Relaxed crystal structures

CdNi2O4 (I41/amd), relaxed in r2SCAN+U:
{"group": "I4_1/amd", "origin": 2, "cell": {"a": 5.735, "c": 9.35}, "sites": [["Cd", "4a", 0, 0.75, 0.125], ["Ni", "8d", 0, 0, 0.5], ["O", "16h", 0, 0.035, 0.2716]]}

CdNiTc2O6 (Pc), relaxed in r2SCAN+U:
{"group": "Pc", "cell": {"a": 7.64, "b": 5.277, "c": 5.505, "beta": 92.91}, "sites": [["Tc", "2a", 0.995, 0.748, 0], ["Tc", "2a", 0.51, 0.2516, 0.5316], ["Ni", "2a", 0.708, 0.754, 0.6178], ["Cd", "2a", 0.2278, 0.2453, 0.0467], ["O", "2a", 0.0598, 0.9582, 0.2902], ["O", "2a", 0.5821, 0.4404, 0.8357], ["O", "2a", 0.9375, 0.4351, 0.1821], ["O", "2a", 0.4662, 0.9265, 0.7057], ["O", "2a", 0.7529, 0.8869, 0.9842], ["O", "2a", 0.2565, 0.3491, 0.5158]]}

La2Ni2O5 (C2/c), relaxed in r2SCAN+U:
{"group": "C2/c", "cell": {"a": 7.844, "b": 7.813, "c": 7.506, "beta": 94.43}, "sites": [["La", "8f", 0.2517, 0.2383, 0.2507], ["Ni", "4a", 0, 0, 0], ["Ni", "4b", 0, 0.5, 0], ["O", "4e", 0, 0.058, 0.25], ["O", "8f", 0.2683, -0.0361, 0.0246], ["O", "8f", 0.0314, 0.2672, -0.044]]}

CsNiO2 (I-42d), relaxed in PBE+U:
{"group": "I-42d", "cell": {"a": 5.975, "c": 8.188}, "sites": [["Ni", "4a", 0, 0, 0], ["Cs", "4b", 0, 0, 0.5], ["O", "8d", 0.0778, 0.25, 0.125]]}

Ac2NiO4 (I4/mmm), relaxed in r2SCAN+U:
{"group": "I4/mmm", "cell": {"a": 3.947, "c": 13.111}, "sites": [["Ni", "2a", 0, 0, 0], ["Ac", "4e", 0, 0, 0.3643], ["O", "4c", 0, 0.5, 0], ["O", "4e", 0, 0, 0.1737]]}

Ac2Ni2O5 (Pbam), relaxed in r2SCAN+U:
{"group": "Pbam", "cell": {"a": 5.587, "b": 10.786, "c": 4.023}, "sites": [["Ac", "4g", 0.2956, 0.367, 0], ["Ni", "4h", 0.2742, 0.1236, 0.5], ["O", "2b", 0, 0, 0.5], ["O", "4g", 0.3001, 0.1042, 0], ["O", "4h", 0.0726, 0.2757, 0.5]]}

NiTcO3 (R-3), relaxed in PBE+U:
{"group": "R-3", "cell": {"a": 4.956, "c": 14.961}, "sites": [["Ni", "6c", 0, 0, 0.3477], ["Tc", "6c", 0, 0, 0.1565], ["O", "18f", 0.3177, 0.0015, 0.2476]]}
